Relaxed structures from a DFT study of Sn on Ga's site at the threading mixed (a+c) dislocation in GaN (P63mc)

They can include metastable forms and reference structures, such as a clean host or a free molecule. Learned potentials proposed many of the starting structures, and made any amorphous part.

The defect in the dipole's cell (Ga335N336Sn, charge -1), relaxed in r2SCAN:
672
Lattice="19.2073 -19.3712 2.4399 18.9034 19.3712 -3.2153 0 0 10.3674" pbc="T T T"
N 16.956 11.991 -1.864
N 21.71 9.215 -1.775
N 20.171 11.983 -1.755
N 23.337 11.995 -1.792
N 15.488 14.837 -1.806
N 18.732 14.767 -1.654
N 21.923 14.762 -1.633
Ga 28.046 7.446 -1.516
Ga 13.676 10.166 -1.55
Ga 26.452 10.161 -1.374
N 20.633 17.535 -1.426
N 17.46 17.573 -1.435
Ga 16.894 10.117 -1.273
Ga 15.34 12.945 -1.314
Ga 24.917 7.422 -1.204
Ga 23.301 10.157 -1.179
Ga 24.939 12.915 -1.185
Ga 26.628 4.711 -1.136
Ga 18.548 7.35 -1.138
Ga 21.76 7.388 -1.085
Ga 20.116 10.132 -1.147
Ga 18.574 12.898 -1.125
Ga 21.775 12.906 -1.087
Ga 17.16 15.702 -0.993
Ga 20.336 4.614 -0.91
Ga 23.512 4.648 -0.938
Ga 20.361 15.672 -0.933
Ga 28.56 2.088 -0.782
Ga 25.448 1.913 -0.696
Ga 19.085 18.454 -0.705
Ga 35.35 0.974 -0.603
Ga 32.246 1.209 -0.583
Ga 19.14 1.824 -0.619
Ga 22.297 1.867 -0.628
Ga 30.324 -0.567 -0.482
N 32.545 4.776 -0.418
Ga 21.061 -0.927 -0.29
Ga 24.22 -0.89 -0.318
Ga 27.36 -0.815 -0.334
N 7.079 4.639 -0.276
Ga 12.85 0.536 -0.12
Ga 34.151 3.793 -0.128
N 10.353 4.573 -0.108
N 8.86 7.392 -0.06
Ga 26.213 -3.635 0.026
Ga 9.882 0.84 0.035
Ga 6.732 0.911 0.043
N 31.294 -4.402 0.113
Ga 3.569 0.919 0.056
N 10.522 10.201 0.101
Ga 29.484 -3.562 0.245
N 12.117 7.32 0.223
Ga 16.794 -3.798 0.32
Ga 5.442 3.695 0.267
Ga 8.653 3.663 0.335
N 29.547 4.789 0.267
N 13.715 4.406 0.408
N 27.976 7.471 0.424
N 13.721 10.175 0.423
Ga 7.208 6.467 0.457
Ga 11.925 3.573 0.562
Ga 10.426 6.411 0.643
N 15.327 7.28 0.594
N 26.405 10.185 0.57
Ga 31.271 -6.288 0.725
N 12.201 -4.768 0.724
Ga 31.193 4.068 0.718
N 24.89 7.418 0.742
N 16.917 10.118 0.692
N 15.377 12.961 0.653
Ga 15.397 -6.586 0.831
N 26.592 4.686 0.808
N 18.564 7.329 0.825
N 20.115 10.133 0.81
N 23.278 10.167 0.771
N 18.574 12.914 0.835
N 24.894 12.946 0.764
N 10.64 -7.432 0.881
N 17.127 4.504 0.931
Ga 29.605 6.598 0.874
N 21.759 7.375 0.87
Ga 12.08 9.203 0.868
N 21.75 12.927 0.866
N 33.502 -1.655 1.02
N 23.52 4.622 1.013
Ga 13.671 6.287 1.021
N 17.137 15.725 0.967
N 20.327 15.702 1.023
N 20.36 4.581 1.05
Ga 28.019 9.27 1.056
Ga 13.694 12.053 1.073
N 7.549 -7.386 1.234
Ga 13.844 -4.065 1.184
N 28.611 1.994 1.152
Ga 15.275 9.173 1.191
N 19.05 18.493 1.248
Ga 12.274 -6.584 1.331
N 9.223 -4.663 1.267
Ga 33.154 -3.527 1.272
N 32.219 1.33 1.334
N 19.165 1.78 1.34
N 22.325 1.833 1.328
N 25.479 1.871 1.26
Ga 26.506 6.53 1.308
Ga 24.88 9.248 1.339
N 30.314 -0.605 1.421
N 35.349 1.035 1.352
N 16.01 1.636 1.358
Ga 28.201 3.836 1.406
Ga 16.951 6.4 1.407
Ga 18.51 9.198 1.406
Ga 16.934 11.978 1.352
Ga 23.34 11.991 1.441
Ga 15.452 14.798 1.405
Ga 10.691 -9.24 1.494
N 6.159 -4.607 1.496
Ga 23.373 6.479 1.519
Ga 21.718 9.225 1.455
Ga 20.158 11.976 1.471
N 11.203 -1.985 1.567
N 24.246 -0.928 1.638
N 27.38 -0.866 1.617
Ga 15.607 3.508 1.593
Ga 20.191 6.45 1.55
Ga 18.703 14.745 1.567
Ga 21.903 14.745 1.596
N 8.058 -1.849 1.686
N 14.768 -1.363 1.71
N 17.907 -1.057 1.727
N 21.084 -0.966 1.667
Ga 18.811 3.652 1.748
Ga 25.139 3.733 1.678
Ga 9.162 -6.504 1.778
Ga 10.829 -3.823 1.849
N 4.897 -1.832 1.763
Ga 35.149 -0.847 1.764
N 12.832 0.566 1.809
Ga 21.998 3.699 1.771
N 34.135 3.878 1.803
Ga 17.433 17.539 1.794
Ga 20.604 17.513 1.802
N 23.034 -3.715 1.948
Ga 32.125 -0.586 1.932
N 19.876 -3.75 2.024
N 26.241 -3.682 1.987
N 3.595 0.943 2.011
N 6.757 0.939 1.998
N 9.897 0.881 1.987
Ga 23.962 0.948 2.048
Ga 27.131 1.021 1.988
Ga 30.305 1.369 1.975
N 23.07 -14.725 2.127
Ga 7.765 -3.709 2.135
Ga 17.67 0.829 2.109
Ga 20.804 0.91 2.082
N 19.9 -14.719 2.193
N 21.624 -6.488 2.192
N 24.817 -6.463 2.175
N 29.507 -3.582 2.192
Ga 33.816 2.028 2.161
N 5.469 3.719 2.225
N 21.629 -11.98 2.271
N 24.827 -11.971 2.255
N 23.269 -9.227 2.263
N 26.486 -9.203 2.323
N 28.055 -6.41 2.325
N 16.772 -3.881 2.257
Ga 4.63 -3.692 2.256
Ga 14.653 0.576 2.255
N 8.684 3.697 2.298
N 16.78 -14.654 2.377
N 18.473 -11.966 2.428
N 20.093 -9.245 2.359
N 18.475 -6.536 2.374
Ga 19.56 -1.884 2.444
Ga 22.722 -1.842 2.388
Ga 25.887 -1.796 2.384
Ga 29.056 -1.686 2.374
Ga 12.883 -1.408 2.411
Ga 9.706 -1.005 2.389
N 7.231 6.486 2.417
Ga 19.611 -18.45 2.534
Ga 16.395 -2.034 2.536
Ga 3.347 -0.923 2.493
Ga 6.52 -0.931 2.454
N 11.959 3.594 2.52
N 31.083 3.796 2.538
N 16.936 -9.251 2.616
N 10.462 6.427 2.61
Ga 21.472 -15.683 2.728
N 15.332 -11.93 2.738
N 31.34 -6.303 2.704
Ga 21.494 -4.623 2.693
Ga 24.671 -4.586 2.671
Ga 11.563 1.697 2.719
Ga 2.041 1.848 2.738
Ga 5.211 1.85 2.715
Ga 8.384 1.816 2.729
Ga 18.329 -15.673 2.839
Ga 23.238 -7.373 2.847
N 15.338 -6.555 2.77
Ga 27.927 -4.506 2.801
N 29.542 6.554 2.809
N 12.116 9.193 2.841
Ga 20.057 -12.919 2.941
Ga 23.22 -12.908 2.855
Ga 21.694 -10.154 2.939
Ga 24.873 -10.128 2.914
Ga 26.442 -7.331 2.903
Ga 18.39 -4.682 2.86
Ga 7.097 4.612 2.945
Ga 32.685 4.739 2.866
Ga 28.083 -10.116 3.039
N 13.783 -9.234 3.004
Ga 20.088 -7.411 2.952
N 13.725 -3.775 3.001
N 13.733 6.295 2.999
N 27.968 9.248 2.997
N 13.718 12.057 3.047
Ga 18.548 -10.163 3.116
Ga 29.678 -7.276 3.14
Ga 10.358 4.53 3.104
Ga 16.93 -12.885 3.17
N 12.191 -11.889 3.184
Ga 16.967 -7.438 3.233
N 33.117 -3.543 3.211
Ga 8.848 7.377 3.157
N 15.307 9.167 3.163
N 12.212 -6.523 3.27
Ga 15.317 -4.718 3.329
N 28.088 3.748 3.336
N 26.447 6.493 3.253
N 24.85 9.235 3.286
Ga 10.487 10.191 3.313
N 16.962 11.981 3.319
Ga 15.409 -10.143 3.439
N 10.632 -9.202 3.435
Ga 31.366 -4.432 3.359
N 16.977 6.378 3.373
Ga 12.078 7.297 3.433
N 18.527 9.19 3.367
N 21.711 9.214 3.409
N 20.173 11.981 3.428
N 23.338 11.995 3.391
N 15.5 14.811 3.374
N 15.537 3.52 3.529
Ga 29.696 4.758 3.514
N 20.179 6.426 3.508
N 23.336 6.449 3.469
N 18.736 14.761 3.53
Ga 13.82 -12.809 3.562
N 25.061 3.68 3.625
Ga 13.756 4.417 3.645
Ga 13.677 10.162 3.634
N 21.925 14.76 3.551
Ga 13.837 -7.445 3.667
N 9.102 -6.46 3.721
N 35.122 -0.808 3.711
N 18.765 3.621 3.706
N 21.942 3.656 3.725
Ga 28.048 7.449 3.677
N 10.733 -3.738 3.785
N 32.105 -0.519 3.839
Ga 15.294 7.289 3.805
Ga 26.453 10.162 3.81
N 20.638 17.531 3.758
N 17.469 17.558 3.751
Ga 12.262 -10.11 3.862
N 27.03 0.959 3.94
N 30.143 1.214 3.86
Ga 16.896 10.112 3.911
Ga 15.345 12.93 3.869
Ga 12.348 -4.727 3.969
N 20.744 0.86 4.035
N 23.884 0.892 4.002
Ga 18.548 7.348 4.045
Ga 24.916 7.425 3.98
Ga 20.117 10.131 4.037
Ga 23.301 10.158 4.004
Ga 24.939 12.915 3.999
Ga 10.706 -7.417 4.124
N 7.699 -3.659 4.081
N 17.618 0.789 4.058
N 33.827 2.116 4.097
Ga 17.082 4.555 4.144
Ga 26.616 4.72 4.05
Ga 21.759 7.388 4.099
Ga 18.576 12.894 4.058
Ga 21.776 12.905 4.096
N 4.58 -3.654 4.207
Ga 33.462 -1.679 4.247
N 14.615 0.55 4.188
Ga 23.509 4.648 4.246
Ga 17.16 15.691 4.188
Ga 20.362 15.669 4.25
N 22.667 -1.894 4.342
N 25.835 -1.855 4.338
N 28.982 -1.792 4.331
N 12.827 -1.329 4.347
N 9.648 -0.953 4.348
Ga 28.552 2.071 4.337
Ga 20.334 4.614 4.274
N 19.507 -1.937 4.398
N 3.301 -0.883 4.447
N 6.465 -0.885 4.41
N 19.629 -18.418 4.489
Ga 7.576 -7.388 4.475
Ga 9.253 -4.692 4.51
N 16.392 -2.111 4.487
Ga 25.436 1.912 4.49
Ga 19.09 18.45 4.475
N 21.445 -4.663 4.645
N 24.641 -4.623 4.63
Ga 35.305 0.994 4.564
Ga 15.986 1.712 4.58
Ga 19.138 1.824 4.565
Ga 22.292 1.867 4.555
N 21.493 -15.659 4.681
Ga 6.152 -4.624 4.732
Ga 30.362 -0.542 4.664
Ga 32.026 1.605 4.669
N 11.501 1.781 4.677
N 2.001 1.888 4.691
N 5.171 1.89 4.67
N 8.346 1.864 4.685
N 18.341 -15.638 4.787
N 23.232 -12.892 4.81
N 23.219 -7.388 4.801
N 18.316 -4.735 4.805
N 27.913 -4.562 4.769
Ga 11.15 -2.074 4.8
Ga 27.373 -0.813 4.844
N 32.631 4.908 4.769
N 20.055 -12.899 4.89
N 21.683 -10.15 4.89
N 24.879 -10.125 4.872
N 20.047 -7.427 4.899
N 26.445 -7.35 4.867
Ga 8.027 -1.884 4.912
Ga 14.738 -1.282 4.947
Ga 17.887 -0.995 4.949
Ga 21.062 -0.926 4.893
Ga 24.225 -0.891 4.864
N 7.08 4.639 4.907
N 28.107 -10.118 5.005
Ga 4.868 -1.855 4.991
Ga 34.155 3.822 5.049
N 16.909 -12.852 5.111
N 18.519 -10.156 5.06
N 29.712 -7.299 5.114
Ga 12.849 0.535 5.064
N 10.353 4.573 5.076
N 8.861 7.393 5.124
N 16.904 -7.459 5.175
Ga 23.013 -3.679 5.176
Ga 26.216 -3.636 5.209
Ga 9.882 0.839 5.219
Ga 3.568 0.919 5.238
Ga 6.732 0.911 5.227
Ga 18.084 -17.5 5.255
N 15.204 -4.805 5.265
N 31.306 -4.411 5.304
Ga 19.866 -3.709 5.256
N 10.522 10.202 5.285
Ga 19.947 -14.755 5.428
Ga 23.102 -14.752 5.356
N 15.362 -10.138 5.378
Ga 21.625 -6.462 5.424
Ga 24.801 -6.434 5.401
Ga 29.485 -3.551 5.418
N 29.587 4.822 5.443
N 12.117 7.32 5.407
N 13.765 -12.799 5.494
Ga 21.657 -11.991 5.505
Ga 24.836 -11.98 5.481
Ga 23.274 -9.217 5.493
Ga 26.472 -9.195 5.545
Ga 28.021 -6.383 5.545
Ga 16.795 -3.796 5.503
Ga 5.443 3.695 5.45
Ga 8.653 3.663 5.519
Ga 16.848 -14.702 5.622
Ga 20.119 -9.238 5.596
N 13.766 -7.468 5.606
Ga 18.499 -6.505 5.614
Ga 31.218 3.816 5.608
N 13.715 4.406 5.591
Ga 7.209 6.468 5.641
N 27.99 7.476 5.615
N 13.721 10.174 5.607
Ga 18.522 -11.984 5.668
Ga 11.926 3.573 5.746
N 12.201 -10.121 5.8
Ga 10.427 6.411 5.827
N 15.327 7.28 5.778
N 26.405 10.187 5.754
N 15.378 12.955 5.837
Ga 16.987 -9.258 5.857
Ga 31.271 -6.296 5.909
N 12.201 -4.767 5.907
N 24.89 7.423 5.926
N 16.917 10.117 5.876
N 24.893 12.948 5.948
Ga 15.398 -11.954 5.984
Ga 15.399 -6.583 6.014
N 26.585 4.702 5.99
N 18.565 7.329 6.009
N 20.115 10.133 5.994
N 23.277 10.169 5.955
N 18.574 12.912 6.019
N 10.64 -7.43 6.063
N 17.127 4.504 6.115
Ga 29.635 6.59 6.055
N 21.759 7.375 6.054
Ga 12.08 9.204 6.052
N 21.75 12.928 6.05
Ga 13.843 -9.263 6.248
N 33.521 -1.722 6.191
N 20.36 4.582 6.234
N 23.52 4.624 6.197
Ga 13.671 6.287 6.205
Ga 28.022 9.274 6.239
N 17.136 15.72 6.15
N 20.326 15.702 6.206
N 28.564 2.029 6.295
Ga 13.693 12.053 6.257
Ga 12.274 -11.925 6.432
N 7.549 -7.385 6.418
N 9.224 -4.663 6.45
Ga 13.845 -4.064 6.366
Ga 33.148 -3.576 6.427
N 25.468 1.878 6.448
Ga 15.275 9.173 6.375
N 19.046 18.493 6.43
Ga 12.274 -6.582 6.514
N 35.42 1.011 6.519
N 16.01 1.636 6.542
N 19.164 1.781 6.524
N 22.322 1.835 6.512
Ga 28.22 3.887 6.545
Ga 26.511 6.543 6.49
Ga 24.881 9.251 6.523
Ga 16.935 11.976 6.537
N 30.321 -0.54 6.609
N 32.429 1.141 6.605
Ga 16.951 6.4 6.591
Ga 18.511 9.197 6.59
Ga 21.718 9.225 6.639
Ga 23.34 11.992 6.625
Ga 15.453 14.789 6.589
Ga 10.691 -9.237 6.677
N 6.16 -4.607 6.68
N 11.204 -1.985 6.75
Ga 20.191 6.451 6.734
Ga 23.375 6.481 6.702
Ga 20.158 11.975 6.655
N 24.245 -0.925 6.82
N 27.373 -0.847 6.794
Ga 15.606 3.508 6.777
Ga 18.704 14.743 6.751
Ga 21.902 14.746 6.78
N 4.899 -1.833 6.946
N 8.06 -1.849 6.869
N 14.769 -1.361 6.893
N 17.908 -1.056 6.911
N 21.085 -0.965 6.85
Ga 35.153 -0.862 6.931
Ga 18.811 3.653 6.932
Ga 25.142 3.739 6.863
Ga 9.163 -6.503 6.961
Ga 10.829 -3.823 7.032
N 12.832 0.566 6.993
Ga 21.998 3.7 6.955
N 34.135 3.847 6.992
Ga 17.431 17.534 6.973
Ga 20.602 17.512 6.985
N 23.036 -3.713 7.132
Ga 32.147 -0.678 7.083
N 18.046 -17.453 7.204
N 19.878 -3.747 7.207
N 26.244 -3.674 7.171
N 3.604 0.941 7.194
N 6.76 0.939 7.181
N 9.898 0.881 7.17
Ga 23.957 0.951 7.231
Ga 27.124 1.04 7.163
Sn 30.471 1.657 7.187
N 23.072 -14.725 7.31
Ga 7.765 -3.709 7.318
Ga 17.669 0.83 7.293
Ga 20.802 0.911 7.266
Ga 33.935 1.988 7.336
N 19.907 -14.718 7.377
N 24.829 -11.97 7.439
N 23.271 -9.225 7.447
N 21.626 -6.486 7.375
N 24.819 -6.46 7.358
N 16.774 -3.877 7.439
Ga 4.63 -3.693 7.439
N 29.512 -3.558 7.366
Ga 14.653 0.577 7.439
N 5.47 3.719 7.409
N 21.632 -11.978 7.455
N 20.097 -9.242 7.543
N 26.487 -9.2 7.507
N 28.059 -6.402 7.51
Ga 29.052 -1.655 7.526
N 8.685 3.698 7.482
N 16.802 -14.64 7.564
N 18.481 -11.958 7.612
N 18.479 -6.529 7.556
Ga 19.56 -1.882 7.627
Ga 22.722 -1.84 7.571
Ga 25.888 -1.789 7.563
Ga 12.885 -1.41 7.595
Ga 9.707 -1.005 7.572
Ga 6.521 -0.931 7.638
N 7.231 6.486 7.601
Ga 19.603 -18.448 7.712
Ga 16.396 -2.032 7.72
Ga 3.349 -0.924 7.676
N 11.959 3.594 7.704
N 31.01 3.754 7.652
N 16.946 -9.235 7.798
N 10.463 6.428 7.794
Ga 21.475 -15.683 7.911
N 15.351 -11.891 7.924
N 31.341 -6.303 7.887
Ga 21.496 -4.622 7.876
Ga 24.674 -4.583 7.854
Ga 11.564 1.697 7.902
Ga 2.054 1.847 7.921
Ga 5.215 1.85 7.899
Ga 8.386 1.816 7.913
Ga 18.334 -15.673 8.022
Ga 23.221 -12.908 8.039
Ga 23.24 -7.371 8.03
N 15.341 -6.547 7.953
Ga 18.392 -4.678 8.044
Ga 27.934 -4.492 7.979
Ga 32.619 4.656 7.979
N 29.54 6.537 8.001
N 12.116 9.195 8.025
Ga 20.059 -12.917 8.124
Ga 21.696 -10.153 8.123
Ga 24.874 -10.126 8.098
Ga 20.09 -7.408 8.135
Ga 26.445 -7.327 8.086
Ga 7.098 4.613 8.129
Ga 28.083 -10.115 8.223
N 13.788 -9.219 8.188
N 13.725 -3.77 8.183
N 13.733 6.296 8.183
N 27.967 9.246 8.181
N 13.716 12.064 8.231
Ga 16.931 -12.872 8.349
Ga 18.551 -10.158 8.299
Ga 29.678 -7.275 8.324
Ga 10.358 4.53 8.288
Ga 8.848 7.378 8.341
N 15.306 9.17 8.347
N 12.2 -11.858 8.369
Ga 16.971 -7.428 8.418
N 33.121 -3.556 8.387
N 26.446 6.487 8.436
N 12.211 -6.517 8.454
Ga 15.318 -4.712 8.511
Ga 31.36 -4.43 8.539
N 28.096 3.734 8.505
N 24.85 9.233 8.47
Ga 10.487 10.193 8.496
Ga 15.418 -10.121 8.624
N 10.63 -9.19 8.618
N 16.977 6.379 8.557
Ga 12.078 7.298 8.616
N 18.525 9.193 8.551
N 15.538 3.521 8.713
Ga 29.702 4.741 8.689
N 20.179 6.427 8.691
N 23.337 6.449 8.653
Ga 13.828 -12.767 8.767
N 25.067 3.68 8.81
Ga 13.756 4.418 8.829
Ga 13.839 -7.434 8.85
N 9.1 -6.456 8.905
N 35.109 -0.819 8.887
N 18.766 3.622 8.89
N 21.944 3.656 8.909
Ga 12.262 -10.09 9.044
N 10.733 -3.735 8.969
N 32.069 -0.619 9.031
Ga 15.294 7.291 8.988
N 27.068 0.968 9.123
Ga 12.349 -4.722 9.153
N 17.619 0.789 9.242
N 20.748 0.86 9.219
N 23.895 0.893 9.186
N 30.287 1.341 9.236
Ga 10.705 -7.409 9.309
N 7.698 -3.657 9.265
N 33.859 2.084 9.283
Ga 17.083 4.556 9.328
N 4.579 -3.653 9.391
Ga 33.477 -1.742 9.429
N 14.616 0.55 9.372
N 22.665 -1.893 9.525
N 25.828 -1.851 9.519
N 28.954 -1.77 9.48
N 12.827 -1.328 9.531
N 9.647 -0.951 9.532
N 19.506 -1.938 9.582
N 3.299 -0.883 9.63
N 6.464 -0.884 9.594
N 19.656 -18.425 9.668
Ga 7.576 -7.386 9.658
Ga 9.252 -4.689 9.694
N 16.391 -2.112 9.671
N 21.443 -4.664 9.829
N 24.64 -4.622 9.813
Ga 15.987 1.712 9.764
N 21.496 -15.66 9.865
Ga 6.152 -4.623 9.915
N 27.913 -4.554 9.95
N 11.501 1.781 9.861
N 2.002 1.888 9.875
N 5.171 1.89 9.854
N 8.346 1.865 9.869
N 18.344 -15.642 9.974
N 23.231 -12.891 9.994
N 23.218 -7.388 9.985
N 26.445 -7.347 10.05
N 18.314 -4.738 9.989
Ga 11.15 -2.072 9.984
N 20.054 -12.9 10.075
N 21.682 -10.151 10.074
N 24.879 -10.124 10.056
N 20.045 -7.428 10.083
Ga 8.026 -1.883 10.096
Ga 14.738 -1.283 10.131
Ga 17.886 -0.996 10.133
N 18.515 -10.16 10.244
N 28.107 -10.117 10.189
Ga 4.867 -1.855 10.174
N 16.904 -12.861 10.294
N 29.712 -7.296 10.297
Ga 18.122 -17.508 10.43
N 16.9 -7.466 10.361
N 15.201 -4.807 10.449
Ga 19.864 -3.711 10.441
Ga 23.012 -3.679 10.359
Ga 23.103 -14.752 10.539
Ga 19.948 -14.755 10.611
N 15.354 -10.156 10.567
Ga 21.623 -6.463 10.608
Ga 24.8 -6.433 10.584
N 13.75 -12.847 10.708
Ga 21.656 -11.992 10.688
Ga 24.836 -11.979 10.665
Ga 23.274 -9.217 10.677
Ga 26.472 -9.194 10.728
Ga 28.021 -6.381 10.727
Ga 16.842 -14.709 10.801
Ga 20.116 -9.24 10.78
N 13.764 -7.473 10.791
Ga 18.496 -6.51 10.798
Ga 18.517 -11.989 10.85
N 12.199 -10.129 10.985
Ga 16.98 -9.268 11.042
Ga 15.387 -11.98 11.165
Ga 13.841 -9.269 11.432
Ga 12.266 -11.934 11.613
N 18.055 -17.457 12.387
